Relaxed structures from a DFT study of an O vacancy in a stack of amorphous SiO2 between TaN(001) electrodes with 4.0 more O per nm²

They can include metastable forms and reference structures, such as a clean host or a free molecule. Learned potentials proposed many of the starting structures, and made any amorphous part.

A periodic cell (N65O103Si47Ta65), relaxed in r2SCAN:
280
Lattice="11.2093 0 0 0 11.2093 0 0.1542 0.5646 28.8184" pbc="T T T"
Ta 1.238 5.483 0.013
N 11.19 0.738 0.096
N 8.58 2.359 0.06
Ta 10.734 2.919 0.07
N 1.677 3.251 0.096
N 5.98 4.17 0.079
N 3.364 5.957 0.118
N 7.688 6.8 0.108
Ta 9.885 7.259 0.059
N 0.871 7.62 0.061
Ta 7.201 8.939 0.121
Ta 9.076 0.2 0.247
Ta 2.201 1.038 0.225
N 10.262 5.055 0.186
N 8.148 4.689 1.63
Ta 5.169 8.59 2.043
N 6.393 2.003 2.112
N 4.006 3.905 2.12
N 5.497 6.364 2.144
Ta 9.529 9.481 2.148
Ta 2.58 10.259 2.081
Ta 4.143 1.692 2.163
N 10.793 2.856 2.233
N 1.09 5.288 2.152
N 9.892 7.256 2.231
N 3.022 8.105 2.212
Ta 6.757 10.91 2.201
N 8.811 0.443 2.296
Ta 11.026 0.605 2.294
Ta 8.53 2.641 2.299
Ta 1.869 3.251 2.261
Ta 6.167 4.227 2.308
Ta 10.14 5.005 2.341
Ta 3.219 5.946 2.259
Ta 7.73 6.649 2.336
Ta 0.944 7.497 2.283
N 7.414 8.809 2.275
N 0.507 9.71 2.3
N 4.646 10.757 2.302
N 1.958 1.113 2.375
N 4.413 1.523 4.34
Ta 6.469 2.201 4.292
Ta 10.585 2.948 4.33
Ta 3.774 3.654 4.288
Ta 1.305 5.58 4.299
Ta 5.695 6.337 4.308
Ta 9.805 7.03 4.35
N 5.018 8.404 4.268
N 2.547 10.229 4.343
N 0.055 0.896 4.425
Ta 8.145 4.627 4.433
N 0.666 7.726 4.439
N 9.383 9.228 4.386
N 6.903 11.202 4.35
Ta 9.125 0.211 4.451
N 8.562 2.393 4.54
N 1.56 3.4 4.473
N 3.526 5.847 4.454
Ta 7.166 8.969 4.494
Ta 0.307 9.893 4.549
Ta 4.758 10.553 4.529
Ta 2.223 1.276 4.597
N 5.923 4.242 4.587
N 7.728 6.812 4.637
Ta 2.885 7.984 4.574
N 10.362 5.015 4.687
Ta 4.102 1.656 6.535
N 6.309 1.94 6.505
Ta 5.282 8.627 6.521
Ta 6.776 10.954 6.541
N 8.873 0.434 6.564
Ta 11.076 0.573 6.581
Ta 1.815 3.214 6.645
N 3.852 3.853 6.578
N 8.169 4.604 6.604
Ta 3.277 6.022 6.631
Ta 0.999 7.545 6.596
Ta 9.447 9.479 6.621
Ta 2.433 10.187 6.569
N 1.966 1.06 6.749
N 10.746 2.812 6.736
N 1.246 5.381 6.701
N 5.564 6.381 6.706
N 9.973 7.199 6.656
N 3.146 8.172 6.714
N 7.44 8.78 6.679
N 4.576 10.729 6.699
Ta 8.449 2.537 6.79
Ta 5.959 4.173 6.831
N 0.371 9.618 6.774
Ta 7.819 6.656 6.89
Ta 10.379 4.979 6.952
N 4.271 1.643 8.682
Ta 6.486 2.224 8.668
N 5.148 8.526 8.694
N 2.501 10.238 8.749
N 6.796 11.162 8.697
N 11.152 0.697 8.768
Ta 8.281 4.636 8.829
N 3.393 5.916 8.77
Ta 9.82 7.146 8.811
N 0.859 7.561 8.781
Ta 2.914 8.09 8.842
N 9.44 9.255 8.801
Ta 4.764 10.623 8.835
Ta 8.985 11.376 8.761
Ta 2.156 1.227 8.904
N 8.665 2.43 8.928
N 1.776 3.319 8.86
Ta 4.047 3.836 8.909
Ta 7.26 8.965 8.889
Ta 0.365 9.821 8.941
Ta 10.758 2.943 9.018
Ta 5.609 6.342 8.99
N 6.182 4.312 9.096
Ta 1.165 5.354 9.098
N 7.695 6.814 9.107
N 10.284 5.078 9.293
O 8.722 11.3 10.634
O 3.142 8.307 10.71
O 4.583 10.848 10.736
O 2.41 1.109 10.79
O 4.176 3.69 10.846
O 7.029 9.029 10.771
O 0.181 9.539 10.828
O 5.188 6.671 10.862
O 10.991 2.436 10.955
O 1.48 5.458 11.042
O 9.497 7.685 11.427
Si 3.598 0.498 11.711
O 6.698 3.149 11.742
O 9.105 3.863 11.689
Si 4.179 7.605 11.737
Si 10.47 8.951 12.006
Si 5.082 3.131 12.052
Si 10.034 2.623 12.221
O 7.542 5.734 12.171
Si 8.531 11.203 12.211
Si 6.585 9.188 12.316
O 4.51 1.654 12.403
Si 7.755 4.155 12.535
Si 2.015 5.645 12.563
Si 8.467 6.993 12.592
O 5.051 8.723 12.553
O 8.982 1.449 12.694
O 3.197 6.767 12.702
O 9.575 10.075 12.719
O 7.046 10.713 12.707
O 2.862 10.758 12.796
O 7.504 8.146 13.158
O 0.129 8.336 13.207
O 5.197 4.116 13.331
O 2.693 4.379 13.307
O 0.807 5.913 13.599
O 10.559 2.999 13.728
O 9.476 6.52 13.75
O 8.137 3.918 14.11
Si 10.985 7.015 14.082
Si 3.958 4.462 14.308
Si 2.414 10.708 14.326
O 0.909 11.293 14.76
Si 9.408 3.176 14.885
O 2.089 9.286 15.125
O 4.465 5.741 15.178
O 3.569 11.467 15.19
O 3.708 3.252 15.337
O 8.737 1.852 15.575
O 11.004 7.299 15.66
O 6.13 2.239 15.824
Si 0.924 10.158 16.009
O 10.151 3.942 16.124
Si 7.442 1.58 16.5
Si 4.772 2.83 16.472
Si 10.419 8.394 16.708
O 7.103 11.207 16.668
Si 4.893 5.735 16.761
Si 3.455 11.44 16.82
O 8.793 8.073 16.896
O 6.198 6.72 16.98
O 5.248 4.201 17.221
O 1.918 10.924 17.154
O 3.985 1.702 17.332
O 4.562 10.419 17.416
O 3.477 6.036 17.527
Si 10.859 3.658 17.562
O 1.08 4.486 17.673
Si 7.358 7.686 17.679
O 10.983 2.026 17.811
Si 6.126 10.552 17.81
O 7.653 2.201 18.007
O 11.239 8.21 18.074
O 6.645 9.066 18.052
Si 2.33 5.292 18.416
O 9.87 4.159 18.754
Si 0.442 1.338 19.136
O 1.954 1.851 19.056
O 7.747 6.993 19.072
O 6.276 11.503 19.12
O 3.113 4.203 19.336
O 1.707 6.501 19.295
Si 7.26 1.554 19.443
Si 0.402 7.436 19.438
O 0.447 10.955 19.454
O 10.366 6.487 19.729
Si 2.806 2.779 20.037
Si 9.861 5.018 20.117
O 8.6 1.005 20.175
O 4.083 1.845 20.325
O 10.987 1.987 20.47
O 6.486 2.58 20.467
O 0.592 8.559 20.565
Si 7.922 6.792 20.661
O 8.38 5.237 20.771
Si 0.489 10.135 20.876
O 7.776 10.015 21.149
O 10.866 4.46 21.235
Si 5.269 1.982 21.399
O 1.935 3.099 21.379
Si 8.837 11.213 21.427
O 6.655 7.523 21.473
O 8.982 7.744 21.526
Si 0.326 3.038 21.553
O 10.316 10.579 21.607
O 1.769 10.406 21.86
Si 7.723 8.669 22.035
O 6.019 0.77 22.183
O 4.414 2.591 22.663
O 8.509 0.74 22.847
O 11.075 2.585 23.02
Si 7.036 1.016 23.441
Si 2.339 10.233 23.385
O 7.676 9.225 23.543
O 3.634 11.239 23.562
Si 3.713 1.656 23.823
O 2.848 8.766 23.892
O 2.152 1.876 24.001
O 6.959 2.506 24.088
O 1.042 10.472 24.316
Si 0.696 2.383 24.38
O 6.542 11.281 24.636
O 8.689 7.551 24.926
O 1.096 3.815 25.009
O 5.691 4.583 25.039
O 3.918 6.618 25.008
Si 8.438 9.14 24.976
O 4.544 2.116 25.139
O 5.14 9.009 25.059
O 9.71 10.136 25.052
O 10.533 5.692 25.186
Si 3.721 8.23 25.157
O 11.078 1.316 25.298
Si 5.927 2.988 25.259
Si 11.133 10.882 25.383
Si 5.958 10.234 25.7
Si 4.793 5.603 25.929
Si 9.426 6.576 25.944
Si 0.359 4.785 26.032
O 7.4 9.538 26.24
O 6.543 2.708 26.749
O 8.435 5.54 26.701
O 3.108 8.535 26.656
O 5.119 11.017 26.806
O 3.958 4.6 26.906
O 1.28 5.771 26.922
O 5.673 6.596 26.882
O 0.363 10.466 26.87
O 10.801 3.723 27.005
O 10.1 7.609 26.989
Ta 8.212 4.928 28.49
Ta 3.18 8.707 28.569
N 5.307 8.957 28.59
N 4.44 2.102 28.746
Ta 6.516 2.577 28.668
N 9.485 9.898 28.733
N 2.663 10.734 28.65
Ta 3.927 4.273 28.81
Ta 5.784 6.935 28.766
Ta 0.445 10.289 28.793
Ta 4.878 11.072 28.759
N 7.028 11.698 28.812

A periodic cell (N65O104Si47Ta65), relaxed in r2SCAN:
281
Lattice="11.2093 0 0 0 11.2093 0 0.1542 0.5646 28.8184" pbc="T T T"
N 11.198 0.739 0.081
N 8.593 2.363 0.06
Ta 10.748 2.925 0.057
N 1.687 3.252 0.078
N 5.986 4.179 0.076
N 3.365 5.962 0.111
N 7.692 6.808 0.107
Ta 9.89 7.271 0.057
N 0.875 7.614 0.057
Ta 7.204 8.946 0.113
Ta 9.084 0.206 0.24
Ta 2.205 1.041 0.217
N 10.267 5.063 0.175
N 8.158 4.696 1.629
Ta 5.176 8.594 2.039
N 6.402 2.01 2.106
N 4.016 3.91 2.111
N 1.1 5.294 2.13
N 5.503 6.369 2.138
Ta 9.536 9.487 2.144
Ta 2.588 10.263 2.077
Ta 4.149 1.699 2.16
N 10.803 2.863 2.22
Ta 1.875 3.259 2.248
N 9.899 7.263 2.228
N 3.028 8.109 2.208
Ta 6.766 10.918 2.193
N 8.82 0.448 2.293
Ta 11.035 0.611 2.284
Ta 8.541 2.646 2.295
Ta 6.175 4.234 2.302
Ta 10.152 5.013 2.332
Ta 3.226 5.948 2.253
Ta 7.737 6.657 2.332
Ta 0.951 7.499 2.279
N 7.42 8.816 2.271
N 0.514 9.714 2.296
N 4.654 10.764 2.296
N 1.966 1.119 2.367
N 4.422 1.529 4.333
Ta 6.479 2.208 4.285
Ta 10.595 2.953 4.319
Ta 3.783 3.661 4.28
Ta 1.31 5.585 4.29
Ta 5.704 6.344 4.302
Ta 9.816 7.035 4.345
N 5.026 8.409 4.262
N 2.557 10.238 4.339
N 6.912 11.209 4.341
N 0.064 0.902 4.416
Ta 8.156 4.633 4.427
N 3.534 5.855 4.448
N 0.674 7.732 4.436
N 9.391 9.233 4.38
Ta 9.134 0.217 4.451
N 8.572 2.4 4.537
N 1.569 3.407 4.463
Ta 7.176 8.975 4.489
Ta 0.316 9.9 4.542
Ta 4.771 10.558 4.517
Ta 2.232 1.286 4.589
N 5.931 4.248 4.579
N 7.738 6.818 4.633
Ta 2.892 7.991 4.566
N 10.37 5.018 4.684
Ta 4.113 1.67 6.526
N 6.321 1.946 6.497
Ta 5.295 8.631 6.511
Ta 6.79 10.961 6.531
N 8.887 0.44 6.564
Ta 11.091 0.584 6.575
Ta 1.82 3.219 6.64
N 3.86 3.863 6.569
N 8.181 4.61 6.599
Ta 3.285 6.027 6.624
Ta 1.008 7.556 6.591
Ta 9.456 9.486 6.612
Ta 2.439 10.178 6.562
N 1.984 1.059 6.738
N 10.758 2.819 6.736
N 1.255 5.39 6.693
N 5.574 6.386 6.697
N 9.982 7.205 6.652
N 3.162 8.171 6.71
N 7.45 8.787 6.679
N 4.586 10.736 6.676
Ta 8.461 2.543 6.786
Ta 5.97 4.179 6.822
N 0.375 9.627 6.773
Ta 10.39 4.985 6.95
Ta 7.83 6.664 6.885
N 4.285 1.651 8.668
Ta 6.5 2.231 8.659
N 5.16 8.53 8.686
N 2.518 10.245 8.742
N 6.815 11.167 8.685
Ta 8.997 0.176 8.759
N 11.166 0.703 8.766
Ta 8.287 4.645 8.823
N 3.403 5.922 8.761
Ta 9.832 7.154 8.807
N 0.869 7.568 8.778
Ta 2.921 8.1 8.839
N 9.453 9.268 8.794
Ta 4.784 10.626 8.806
Ta 2.165 1.235 8.891
N 8.678 2.441 8.926
N 1.787 3.326 8.858
Ta 4.057 3.842 8.899
Ta 7.272 8.968 8.887
Ta 0.386 9.823 8.942
Ta 10.77 2.95 9.027
Ta 5.622 6.352 8.979
N 6.19 4.318 9.086
Ta 1.175 5.36 9.094
N 7.708 6.82 9.104
N 10.291 5.085 9.29
O 8.727 11.314 10.63
O 3.158 8.312 10.706
O 4.63 10.863 10.71
O 2.439 1.115 10.776
O 4.187 3.71 10.835
O 7.041 9.036 10.767
O 0.198 9.539 10.828
O 5.203 6.675 10.852
O 11.001 2.448 10.967
O 1.478 5.471 11.04
O 9.508 7.695 11.417
Si 3.649 0.519 11.674
O 6.714 3.175 11.739
O 9.129 3.881 11.711
Si 4.194 7.604 11.731
Si 5.099 3.161 12.04
Si 10.481 8.956 12.006
Si 10.048 2.636 12.24
O 7.545 5.744 12.164
Si 8.541 11.215 12.209
Si 6.599 9.194 12.314
O 4.545 1.675 12.38
Si 7.769 4.17 12.542
O 5.067 8.719 12.549
Si 2.018 5.65 12.56
Si 8.477 6.998 12.578
O 8.99 1.46 12.694
O 3.214 6.758 12.693
O 9.591 10.091 12.708
O 7.058 10.719 12.704
O 2.951 10.764 12.769
O 7.525 8.156 13.153
O 0.123 8.341 13.217
O 5.191 4.141 13.324
O 2.679 4.367 13.292
O 0.828 5.932 13.613
O 9.485 6.502 13.724
O 10.552 3.004 13.76
O 8.127 3.918 14.121
Si 10.981 7.014 14.088
Si 3.939 4.449 14.298
Si 2.51 10.776 14.292
O 1.054 11.49 14.703
Si 9.387 3.166 14.907
O 2.048 9.389 15.092
O 4.403 5.73 15.187
O 3.689 11.439 15.196
O 3.715 3.219 15.313
O 8.724 1.826 15.579
O 10.954 7.269 15.667
O 6.141 2.235 15.816
Si 0.976 10.369 15.929
O 10.092 3.925 16.174
O 10.738 9.776 16.328
Si 7.433 1.554 16.509
Si 4.782 2.824 16.456
O 7.074 11.187 16.694
Si 4.814 5.716 16.773
Si 10.27 8.244 16.76
Si 3.504 11.448 16.823
O 8.666 7.932 16.893
O 6.087 6.718 17.029
O 1.937 11.014 17.126
O 5.219 4.194 17.218
O 4.019 1.703 17.342
O 3.395 5.991 17.531
O 4.548 10.395 17.463
Si 10.802 3.618 17.609
O 1.022 4.442 17.719
Si 7.267 7.629 17.735
O 10.955 1.982 17.811
Si 6.116 10.529 17.85
O 7.628 2.187 18.015
O 11.084 8.018 18.112
O 6.632 9.047 18.116
Si 2.277 5.243 18.448
O 9.829 4.096 18.828
O 1.945 1.81 19.045
Si 0.441 1.272 19.11
O 7.681 6.927 19.117
O 6.254 11.493 19.148
O 1.667 6.443 19.342
O 3.088 4.161 19.35
O 0.457 10.886 19.416
Si 7.23 1.552 19.456
Si 0.339 7.345 19.491
O 10.354 6.378 19.901
Si 2.781 2.733 20.045
O 8.569 1.002 20.187
Si 9.793 4.919 20.22
O 4.056 1.803 20.354
O 10.981 1.89 20.451
O 6.449 2.58 20.474
O 0.56 8.514 20.562
Si 7.867 6.75 20.71
O 8.304 5.188 20.84
Si 0.467 10.09 20.853
O 7.742 9.999 21.149
Si 5.243 1.982 21.422
O 1.897 3.047 21.381
O 10.73 4.292 21.361
Si 8.816 11.189 21.418
O 6.607 7.509 21.513
O 8.933 7.719 21.549
Si 0.295 2.906 21.574
O 10.289 10.54 21.567
O 1.743 10.373 21.841
Si 7.684 8.661 22.049
O 6.009 0.787 22.215
O 4.38 2.604 22.677
O 8.512 0.718 22.843
O 11.13 2.332 23.018
Si 2.311 10.238 23.369
Si 7.052 1.026 23.45
O 7.655 9.242 23.549
O 3.595 11.261 23.518
Si 3.722 1.661 23.86
O 2.824 8.783 23.905
O 7.007 2.525 24.084
O 2.202 1.899 24.234
O 1.009 10.509 24.288
Si 0.689 2.336 24.427
O 6.567 11.302 24.658
O 0.964 3.852 24.902
O 8.633 7.561 24.939
O 5.707 4.592 25.034
O 3.934 6.634 24.998
O 5.127 9.044 25.045
Si 8.411 9.154 24.985
O 4.62 2.092 25.139
O 9.694 10.134 25.069
O 10.497 5.737 25.181
Si 3.719 8.245 25.155
Si 5.974 3.001 25.257
O 11.065 1.307 25.384
Si 11.123 10.871 25.399
Si 5.95 10.255 25.706
Si 4.805 5.614 25.919
Si 0.318 4.803 25.997
Si 9.39 6.6 25.952
O 7.381 9.549 26.258
O 8.418 5.546 26.705
O 3.113 8.537 26.657
O 6.583 2.729 26.75
O 5.103 11.032 26.807
O 3.967 4.611 26.895
O 1.271 5.76 26.892
O 5.68 6.608 26.877
O 0.383 10.416 26.864
O 10.797 3.734 26.992
O 10.077 7.632 26.986
Ta 8.218 4.927 28.492
Ta 3.185 8.71 28.57
N 5.31 8.964 28.587
N 2.667 10.738 28.649
N 4.447 2.11 28.743
Ta 6.526 2.582 28.668
N 9.491 9.906 28.729
Ta 3.934 4.283 28.8
Ta 1.394 6.038 28.802
Ta 5.792 6.942 28.761
Ta 0.453 10.289 28.79
Ta 4.88 11.081 28.76
N 7.034 11.704 28.803

A periodic cell (N65O103Si47Ta65), relaxed in HSE06:
280
Lattice="11.2093 0 0 0 11.2093 0 0.1542 0.5646 28.8184" pbc="T T T"
Ta 3.779 3.699 0.015
Ta 1.236 5.485 0.04
Ta 0.275 9.695 -0.001
N 11.186 0.724 0.134
N 8.579 2.344 0.073
Ta 10.724 2.924 0.096
N 1.678 3.246 0.12
N 5.985 4.161 0.095
N 3.361 5.951 0.136
N 7.685 6.797 0.117
Ta 9.874 7.252 0.077
N 0.872 7.614 0.086
Ta 7.203 8.925 0.141
N 6.877 11.117 0.061
Ta 2.207 1.034 0.25
N 10.257 5.049 0.193
Ta 9.092 0.185 0.268
N 8.143 4.694 1.633
Ta 5.156 8.581 2.039
N 6.389 2.003 2.143
N 4.002 3.885 2.127
Ta 2.552 10.281 2.111
Ta 4.132 1.669 2.169
N 10.789 2.847 2.242
N 1.089 5.282 2.16
N 5.498 6.354 2.162
N 9.899 7.239 2.25
N 3.014 8.105 2.223
Ta 9.539 9.463 2.15
N 8.812 0.434 2.294
Ta 11.024 0.603 2.314
Ta 8.526 2.64 2.305
Ta 1.866 3.237 2.271
Ta 6.172 4.221 2.318
Ta 10.136 4.986 2.346
Ta 3.218 5.939 2.268
Ta 7.729 6.643 2.348
Ta 0.959 7.482 2.293
N 7.404 8.802 2.258
N 0.503 9.709 2.302
N 4.642 10.741 2.295
Ta 6.758 10.895 2.263
N 1.951 1.121 2.399
N 4.405 1.53 4.345
Ta 6.474 2.198 4.315
Ta 10.59 2.962 4.325
Ta 3.772 3.653 4.282
Ta 1.312 5.572 4.292
Ta 5.684 6.33 4.308
N 5.028 8.411 4.272
Ta 9.127 0.201 4.418
N 0.041 0.899 4.431
Ta 9.78 7.027 4.365
N 0.667 7.712 4.428
N 9.384 9.225 4.388
N 2.533 10.233 4.36
N 6.904 11.203 4.37
N 8.574 2.388 4.526
N 1.566 3.393 4.475
Ta 8.141 4.632 4.454
N 3.525 5.847 4.46
Ta 7.173 8.965 4.468
Ta 0.295 9.888 4.546
Ta 4.747 10.566 4.531
Ta 2.213 1.274 4.606
N 5.917 4.236 4.572
N 7.705 6.811 4.627
Ta 2.9 7.994 4.575
N 10.365 5.026 4.666
N 8.882 0.406 6.545
Ta 4.088 1.647 6.529
N 6.291 1.919 6.489
Ta 5.296 8.628 6.515
Ta 6.737 10.951 6.516
Ta 11.113 0.565 6.562
Ta 1.808 3.189 6.637
N 3.852 3.836 6.573
N 8.204 4.589 6.617
Ta 3.278 6.011 6.621
N 9.971 7.177 6.64
Ta 1.005 7.544 6.573
N 7.452 8.791 6.647
Ta 9.454 9.477 6.628
Ta 2.428 10.134 6.574
N 1.988 1.025 6.739
N 10.747 2.805 6.732
N 1.265 5.38 6.684
N 5.565 6.37 6.69
N 3.157 8.142 6.708
N 4.552 10.712 6.699
Ta 8.431 2.498 6.753
Ta 5.98 4.145 6.807
N 0.372 9.601 6.752
Ta 10.415 4.97 6.93
Ta 7.806 6.654 6.87
Ta 6.5 2.2 8.628
N 6.804 11.131 8.648
N 4.282 1.641 8.669
N 3.406 5.892 8.746
N 0.87 7.563 8.746
N 5.148 8.52 8.691
N 2.479 10.22 8.727
Ta 9.035 11.358 8.735
N 11.166 0.705 8.751
N 1.766 3.308 8.845
Ta 8.255 4.661 8.792
Ta 9.83 7.136 8.774
Ta 2.924 8.087 8.821
N 9.416 9.233 8.811
Ta 4.755 10.609 8.817
Ta 2.171 1.244 8.869
N 8.658 2.45 8.875
Ta 4.066 3.834 8.89
Ta 7.257 8.928 8.865
Ta 0.298 9.82 8.922
Ta 10.736 2.957 8.999
Ta 5.612 6.366 8.96
N 6.178 4.311 9.062
Ta 1.158 5.343 9.057
N 7.705 6.809 9.099
N 10.265 5.076 9.252
O 8.689 11.335 10.592
O 3.149 8.293 10.68
O 7.028 9.03 10.743
O 4.57 10.853 10.707
O 2.412 1.114 10.756
O 4.201 3.684 10.816
O 5.194 6.67 10.826
O 0.166 9.521 10.806
O 10.959 2.445 10.928
O 1.478 5.456 11.005
O 9.491 7.687 11.448
Si 3.595 0.514 11.683
O 9.113 3.888 11.706
Si 4.185 7.596 11.707
O 6.707 3.178 11.766
Si 5.09 3.143 12.041
Si 10.455 8.963 11.997
Si 10.022 2.63 12.211
O 7.544 5.75 12.207
Si 8.51 11.223 12.169
Si 6.581 9.196 12.286
O 4.521 1.661 12.366
Si 2.002 5.653 12.526
O 5.052 8.717 12.516
Si 7.768 4.173 12.555
Si 8.464 7.014 12.614
O 8.961 1.462 12.666
O 3.204 6.752 12.662
O 9.558 10.103 12.671
O 7.03 10.724 12.664
O 2.863 10.79 12.782
O 7.495 8.173 13.15
O 0.102 8.384 13.221
O 5.16 4.132 13.313
O 2.655 4.398 13.309
O 0.787 5.958 13.541
O 10.558 2.975 13.721
O 9.466 6.561 13.782
O 8.157 3.929 14.124
Si 10.983 7.048 14.077
Si 3.93 4.475 14.295
Si 2.417 10.73 14.312
O 0.916 11.308 14.754
Si 9.422 3.171 14.887
O 2.094 9.307 15.103
O 4.443 5.75 15.166
O 3.573 11.477 15.178
O 3.702 3.26 15.321
O 8.735 1.863 15.584
O 11.027 7.314 15.658
O 6.131 2.255 15.831
Si 0.933 10.167 15.992
O 10.183 3.929 16.117
Si 7.439 1.593 16.504
Si 4.763 2.843 16.456
Si 4.891 5.75 16.741
Si 10.424 8.409 16.694
O 7.099 11.224 16.662
Si 3.456 11.449 16.804
O 6.204 6.727 16.949
O 8.796 8.091 16.865
O 1.924 10.928 17.139
O 5.233 4.216 17.201
O 3.977 1.714 17.312
O 4.564 10.436 17.406
O 3.487 6.063 17.52
Si 10.887 3.67 17.561
Si 7.361 7.698 17.645
O 1.101 4.505 17.664
O 11.009 2.045 17.835
Si 6.125 10.561 17.797
O 7.651 2.201 18.014
O 6.644 9.074 18.017
O 11.207 8.239 18.078
Si 2.339 5.326 18.406
O 9.896 4.184 18.743
O 7.745 7.013 19.042
O 1.967 1.897 19.081
O 6.279 11.499 19.115
Si 0.465 1.368 19.165
O 3.113 4.256 19.35
O 1.706 6.542 19.263
Si 7.261 1.548 19.447
Si 0.398 7.462 19.429
O 0.491 10.988 19.485
O 10.375 6.502 19.736
Si 2.809 2.837 20.057
Si 9.86 5.035 20.107
O 8.601 0.999 20.176
O 4.088 1.909 20.344
O 11 2.008 20.495
O 6.497 2.575 20.475
Si 7.916 6.805 20.629
O 0.598 8.578 20.558
O 8.369 5.25 20.733
Si 0.5 10.146 20.891
O 10.836 4.476 21.247
O 7.773 10.021 21.165
Si 5.277 2.003 21.414
O 1.93 3.161 21.39
Si 8.837 11.214 21.432
O 6.655 7.529 21.453
O 8.974 7.746 21.5
Si 0.325 3.073 21.57
O 10.317 10.583 21.601
O 1.766 10.388 21.897
Si 7.724 8.664 22.029
O 6.02 0.787 22.194
O 4.426 2.594 22.687
O 8.508 0.745 22.848
O 11.088 2.624 23.04
Si 2.352 10.221 23.413
Si 7.039 1.014 23.451
O 7.697 9.194 23.544
O 3.637 11.237 23.577
Si 3.723 1.652 23.837
O 2.868 8.759 23.924
O 2.163 1.882 23.997
O 6.967 2.489 24.129
Si 0.712 2.385 24.391
O 1.072 10.459 24.361
O 6.548 11.256 24.624
O 8.731 7.544 24.937
O 3.93 6.607 25.039
Si 8.465 9.129 24.971
O 1.117 3.799 25.051
O 5.693 4.564 25.075
O 5.153 8.995 25.086
O 9.732 10.129 25.05
O 4.55 2.1 25.158
O 10.549 5.674 25.218
Si 3.737 8.218 25.188
O 11.093 1.309 25.291
Si 5.931 2.97 25.295
Si 11.147 10.879 25.402
Si 5.984 10.218 25.705
Si 4.799 5.588 25.959
Si 9.446 6.567 25.965
Si 0.37 4.767 26.065
O 7.428 9.53 26.228
O 8.446 5.543 26.722
O 3.132 8.523 26.689
O 6.54 2.696 26.789
O 5.171 11.006 26.826
O 3.962 4.591 26.937
O 5.674 6.575 26.917
O 0.353 10.484 26.899
O 10.81 3.705 27.033
O 1.281 5.755 26.958
O 10.109 7.597 27.017
Ta 8.232 4.923 28.505
Ta 3.219 8.702 28.596
N 5.339 8.939 28.585
Ta 6.514 2.586 28.707
N 9.477 9.892 28.74
N 2.687 10.72 28.708
N 4.443 2.087 28.77
Ta 5.782 6.918 28.796
Ta 4.901 11.035 28.769
